Relaxed structures: F-43m AlAs(110) on Ia-3 Lu2O3(110)

6 cells of AlAs(110) on 2 of Lu2O3(110), with [1-1-1] along [001]; the film is strained by +4.3% and +4.3% in the plane and −2.1% along its normal. The learned potential PET-MAD placed the film on the substrate, for up to three pairs of terminations. DFT then relaxed up to 6 Å on each side of the interface, with the rest of the substrate held and the rest of the film rigid, and the same atoms of each slab alone.

The strained slab of F-43m AlAs(110) alone (54 Al and 54 As atoms), relaxed in r2SCAN+rVV10:
108
Lattice="5.9118 8.3605 0 -11.8235 8.3605 0 0 0 30.24" pbc="T T F"
As -0.846 3.266 7.134
As 3.095 4.659 7.134
As -6.757 7.446 7.132
As -2.818 8.841 7.134
As 1.123 10.232 7.132
As -4.787 14.412 7.132
Al 1.502 2.891 7.779
Al -4.408 7.07 7.777
Al -0.47 8.464 7.779
Al 3.473 9.858 7.778
Al -6.379 12.643 7.778
Al -2.438 14.037 7.778
Al -1.304 4.582 9.162
As -3.752 5.227 9.233
Al 2.635 5.976 9.161
As 0.188 6.622 9.235
As 4.131 8.014 9.232
Al -7.215 8.761 9.161
As -9.662 9.408 9.234
Al -3.275 10.156 9.162
As -5.722 10.8 9.234
Al 0.666 11.548 9.162
As -1.782 12.195 9.234
Al -5.245 15.728 9.161
Al 1.644 2.508 11.208
As -0.81 3.176 11.184
As 3.13 4.572 11.184
Al -4.268 6.686 11.207
As -6.722 7.357 11.184
Al -0.327 8.082 11.208
As -2.782 8.751 11.184
Al 3.615 9.473 11.207
As 1.16 10.145 11.185
Al -6.239 12.261 11.208
Al -2.297 13.655 11.208
As -4.752 14.324 11.184
Al -1.31 4.587 13.156
As -3.76 5.245 13.155
Al 2.631 5.981 13.156
As 0.181 6.638 13.155
As 4.123 8.032 13.155
Al -7.222 8.767 13.156
As -9.671 9.425 13.155
Al -3.281 10.161 13.156
As -5.73 10.819 13.155
Al 0.66 11.554 13.156
As -1.789 12.212 13.155
Al -5.252 15.734 13.156
Al 1.645 2.497 15.118
As -0.804 3.155 15.117
As 3.137 4.548 15.117
Al -4.266 6.677 15.118
As -6.716 7.335 15.117
Al -0.325 8.071 15.118
As -2.774 8.729 15.117
Al 3.616 9.464 15.118
As 1.167 10.122 15.117
Al -6.237 12.251 15.118
Al -2.296 13.644 15.118
As -4.745 14.302 15.117
Al -1.31 4.587 17.08
As -3.76 5.245 17.079
Al 2.631 5.981 17.08
As 0.181 6.638 17.079
As 4.123 8.032 17.079
Al -7.222 8.767 17.08
As -9.671 9.425 17.079
Al -3.281 10.161 17.08
As -5.73 10.819 17.079
Al 0.66 11.554 17.08
As -1.789 12.212 17.079
Al -5.252 15.734 17.08
Al 1.641 2.504 19.03
As -0.814 3.175 19.049
As 3.127 4.568 19.049
Al -4.271 6.684 19.03
As -6.726 7.355 19.049
Al -0.33 8.077 19.03
As -2.784 8.749 19.049
Al 3.611 9.471 19.03
As 1.157 10.142 19.049
Al -6.242 12.257 19.03
Al -2.3 13.651 19.03
As -4.755 14.322 19.049
As -3.752 5.231 21.009
As 0.189 6.625 21.009
As 4.13 8.018 21.009
As -9.664 9.412 21.009
As -5.723 10.805 21.009
As -1.782 12.199 21.009
Al -1.305 4.581 21.073
Al 2.636 5.974 21.073
Al -7.216 8.761 21.073
Al -3.275 10.154 21.073
Al 0.666 11.548 21.073
Al -5.246 15.728 21.073
Al 1.505 2.896 22.47
Al -4.407 7.076 22.47
Al -0.466 8.47 22.47
Al 3.475 9.863 22.47
Al -6.377 12.65 22.47
Al -2.436 14.043 22.47
As -0.842 3.277 23.108
As 3.099 4.67 23.108
As -6.754 7.457 23.108
As -2.813 8.851 23.108
As 1.128 10.244 23.108
As -4.783 14.424 23.108

The interface (54 Al, 54 As, 80 Lu and 120 O atoms), relaxed in r2SCAN+rVV10:
308
Lattice="5.9118 8.3605 0 -11.8235 8.3605 0 0 0 48" pbc="T T F"
O -3.636 7.742 6.729
O 5.231 7.742 6.729
O -6.857 9.109 6.728
O 2.011 9.109 6.728
Lu 1.667 4.94 6.801
O -5.064 4.956 6.806
O -8.02 13.316 6.806
Lu -1.288 13.3 6.801
O -0.438 5.33 6.896
O -3.394 13.69 6.896
Lu -1.708 7.018 7.014
Lu -7.609 11.172 6.993
Lu 1.258 11.172 6.993
Lu -4.664 15.379 7.014
O 1.951 2.932 7.07
O -2.59 3.157 7.121
O -1.005 11.293 7.07
O -5.546 11.518 7.121
Lu -4.771 9.493 7.173
Lu 4.097 9.493 7.173
Lu -4.627 6.384 8.307
Lu 4.241 6.384 8.307
O -9.61 8.266 8.338
O -0.742 8.266 8.338
O -6.918 6.172 8.468
O 1.949 6.173 8.468
O -0.464 2.188 8.623
Lu -1.437 4.136 8.559
Lu -7.423 8.334 8.642
Lu 1.444 8.334 8.642
O -3.42 10.548 8.623
Lu -4.393 12.496 8.559
O -2.495 6.112 8.736
O -5.451 14.472 8.736
Lu -10.188 10.306 8.94
Lu -1.321 10.306 8.94
O -5.255 8.445 8.999
O 3.612 8.445 8.999
O -7.92 10.463 8.983
O 0.948 10.463 8.983
O -2.499 3.146 10.349
O -4.913 5.439 10.321
Lu -1.287 7.152 10.3
O -5.455 11.506 10.349
O -7.869 13.799 10.321
Lu -4.243 15.513 10.3
O -0.446 5.077 10.442
O -3.402 13.438 10.442
Lu -1.303 1.327 10.512
Lu -7.19 5.506 10.534
Lu 1.678 5.506 10.534
Lu -4.259 9.687 10.512
O 1.973 3.367 10.602
O -0.983 11.727 10.602
Lu -4.619 3.291 10.749
O -8.06 7.6 10.685
O 0.807 7.6 10.685
O -11.003 9.106 10.698
O -2.136 9.106 10.698
Lu -7.575 11.652 10.749
O -5.079 8.356 12.023
O 3.788 8.356 12.023
Lu -1.674 4.319 12.103
O -2.252 6.504 12.108
Lu -4.63 12.679 12.103
O -5.208 14.865 12.108
Lu 1.478 2.09 12.343
Lu -4.434 6.27 12.343
Lu 4.434 6.27 12.343
O -8.164 10.13 12.258
O 0.703 10.13 12.258
Lu -1.478 10.451 12.343
O -0.704 2.41 12.428
O -3.659 10.771 12.428
O -6.615 6.037 12.578
O 2.252 6.037 12.578
Lu -7.194 8.222 12.583
Lu 1.674 8.222 12.583
O -3.788 4.185 12.663
O -6.744 12.545 12.663
Lu -1.282 0.906 13.913
Lu -4.238 9.267 13.913
O 2.123 3.41 13.989
O -0.832 4.946 13.997
O -0.832 11.77 13.989
O -3.788 13.306 13.997
O -10.852 9.18 14.074
O -1.985 9.18 14.074
Lu -1.674 7.038 14.153
O -8.419 7.459 14.232
O 0.449 7.459 14.232
Lu -7.586 11.219 14.153
Lu 1.282 11.219 14.153
Lu -4.63 15.399 14.153
O -3.927 7.134 14.309
O 4.941 7.134 14.309
O -6.361 9.409 14.317
O 2.507 9.409 14.317
Lu -7.586 5.364 14.393
Lu 1.282 5.364 14.393
O -3.659 4.094 15.643
O -6.615 12.454 15.643
O -0.971 2.046 15.728
Lu 1.282 2.229 15.723
O -3.927 10.406 15.728
Lu -1.674 10.589 15.723
O -6.361 6.411 15.878
O 2.507 6.411 15.878
Lu -1.478 4.18 15.963
Lu -7.39 8.361 15.963
Lu 1.478 8.361 15.963
O -8.419 10.31 16.048
O 0.449 10.31 16.048
Lu -4.434 12.541 15.963
Lu -4.238 6.132 16.203
O -1.985 6.315 16.198
Lu -7.194 14.492 16.203
O -4.941 14.675 16.198
O 0.704 4.267 16.283
O -2.252 12.627 16.283
Lu -4.238 2.997 17.533
Lu -7.194 11.357 17.533
O -8.419 7.312 17.609
O 0.449 7.312 17.609
O -10.852 9.587 17.617
O -1.985 9.587 17.617
O -6.361 9.262 17.694
O 2.507 9.262 17.694
Lu -1.282 1.322 17.773
Lu -7.194 5.503 17.773
Lu 1.674 5.503 17.773
Lu -4.238 9.683 17.773
O -2.123 3.414 17.929
O -5.079 4.951 17.937
O -3.927 7.541 17.852
O 4.941 7.541 17.852
O -5.079 11.775 17.929
O -8.035 13.311 17.937
Lu -10.542 7.454 18.013
Lu -1.674 7.454 18.013
Lu 1.27 8.509 19.31
O -8.158 10.74 19.347
O -2.083 12.506 19.256
O 0.851 4.212 19.368
Lu -7.601 8.5 19.359
O 0.692 10.708 19.359
O -2.219 5.957 19.51
O -5.209 14.27 19.462
Lu 1.463 2.076 19.572
Lu -4.417 6.252 19.594
Lu 4.435 6.285 19.588
Lu -1.459 10.441 19.609
O -6.591 6.619 19.651
O 2.225 6.589 19.743
O -0.704 1.876 19.779
Lu -1.278 4.04 19.832
O -0.844 8.344 19.847
O -9.713 8.376 19.797
O -3.637 10.206 19.813
Lu -4.192 12.383 19.782
O 2.078 9.165 21.145
Lu -7.145 5.103 21.165
O 5.123 7.59 21.202
O -4.955 5.006 21.297
Lu 1.703 5.065 21.274
O -3.74 7.526 21.305
O -6.833 9.265 21.256
Lu -7.58 11.277 21.312
O -7.909 13.408 21.336
Lu -1.647 7.129 21.373
Lu 1.317 11.241 21.432
Lu -4.576 15.341 21.361
O -2.512 3.362 21.474
O -5.382 11.598 21.529
O -3.35 13.516 21.477
Lu -4.653 9.509 21.65
Lu 4.187 9.514 21.618
O -9.729 11.307 21.562
O -0.456 5.318 21.724
O -0.941 11.287 21.683
O -9.45 8.372 22.478
O -0.678 8.501 22.603
O -0.493 2.304 22.812
O -6.963 6.357 22.823
Lu -4.842 6.477 22.995
Lu 4.405 6.508 22.97
Lu 1.51 8.239 23.01
O -5.435 14.28 23.014
Lu -4.343 12.569 23.064
Lu -1.411 4.136 23.195
O -5.354 8.489 23.198
Lu -10.368 10.07 23.189
Lu -7.444 8.362 23.254
O 3.579 8.376 23.305
O 2.168 6.074 23.358
Lu -1.054 10.282 23.541
O 1.359 10.361 23.49
O -3.255 10.526 23.663
O -2.931 5.607 23.901
O -8.438 10.179 24.204
Al 1.834 5.968 25.175
Al -3.923 10.117 25.345
Al 1.67 10.361 25.317
As 0.748 3.802 25.381
As -5.521 4.1 25.369
As -10.999 8.265 25.453
Al -3.618 5.795 25.569
As 0.592 8.123 25.609
As -5.276 12.252 25.611
As -4.979 7.878 25.766
Al -9.29 10.254 25.763
Al -4.15 14.463 26.025
As -2.338 1.907 27.142
As 3.616 6.08 27.137
Al 5.057 8.211 27.253
As -2.258 10.204 27.285
Al -0.719 3.836 27.375
Al -0.845 12.301 27.436
As -2.113 5.911 27.465
As -8.13 6.05 27.476
Al -6.578 8.046 27.529
Al -0.864 8.106 27.498
Al -6.758 12.401 27.516
As -7.926 10.203 27.68
Al 2.177 6.061 29.268
As -11.195 8.159 29.316
Al -3.745 10.239 29.322
Al 2.177 10.229 29.279
As -5.199 3.94 29.361
As 0.751 3.934 29.361
Al -3.738 6 29.36
As 0.726 8.14 29.387
Al -9.696 10.202 29.418
As -5.176 12.36 29.405
Al -3.805 14.463 29.419
As -5.118 8.118 29.474
As -2.235 1.882 31.324
Al -0.798 3.973 31.324
As -8.147 6.062 31.324
As -2.235 6.062 31.324
As 3.677 6.062 31.324
Al -6.71 8.153 31.324
Al -0.798 8.153 31.324
Al 5.113 8.153 31.324
As -8.147 10.243 31.324
As -2.235 10.243 31.324
Al -6.71 12.333 31.324
Al -0.798 12.333 31.324
As -5.191 3.972 33.286
As 0.721 3.972 33.286
Al -3.754 6.063 33.286
Al 2.158 6.063 33.286
As -11.103 8.153 33.286
As -5.191 8.153 33.286
As 0.721 8.153 33.286
Al -9.666 10.243 33.286
Al -3.754 10.243 33.286
Al 2.158 10.243 33.286
As -5.191 12.333 33.286
Al -3.754 14.423 33.286
As -2.235 1.882 35.248
Al -0.798 3.973 35.248
As -8.147 6.062 35.248
As -2.235 6.062 35.248
As 3.677 6.062 35.248
Al -6.71 8.153 35.248
Al -0.798 8.153 35.248
Al 5.113 8.153 35.248
As -8.147 10.243 35.248
As -2.235 10.243 35.248
Al -6.71 12.333 35.248
Al -0.798 12.333 35.248
As -5.213 3.975 37.217
As 0.698 3.975 37.217
Al -3.762 6.065 37.199
Al 2.15 6.065 37.199
As -11.125 8.155 37.217
As -5.213 8.155 37.217
As 0.698 8.155 37.217
Al -9.674 10.245 37.199
Al -3.762 10.245 37.199
Al 2.15 10.245 37.199
As -5.213 12.336 37.217
Al -3.762 14.426 37.199
As -2.22 1.88 39.178
Al -0.79 3.97 39.241
As -8.132 6.06 39.178
As -2.22 6.06 39.178
As 3.692 6.06 39.178
Al -6.702 8.15 39.241
Al -0.79 8.15 39.241
Al 5.121 8.15 39.241
As -8.132 10.24 39.178
As -2.22 10.24 39.178
Al -6.702 12.33 39.241
Al -0.79 12.33 39.241
Al -4.177 6.062 40.638
Al 1.734 6.062 40.638
Al -10.089 10.242 40.638
Al -4.177 10.242 40.638
Al 1.734 10.242 40.638
Al -4.177 14.423 40.638
As -5.319 3.968 41.277
As 0.593 3.968 41.277
As -11.231 8.148 41.277
As -5.319 8.148 41.277
As 0.593 8.148 41.277
As -5.319 12.328 41.277
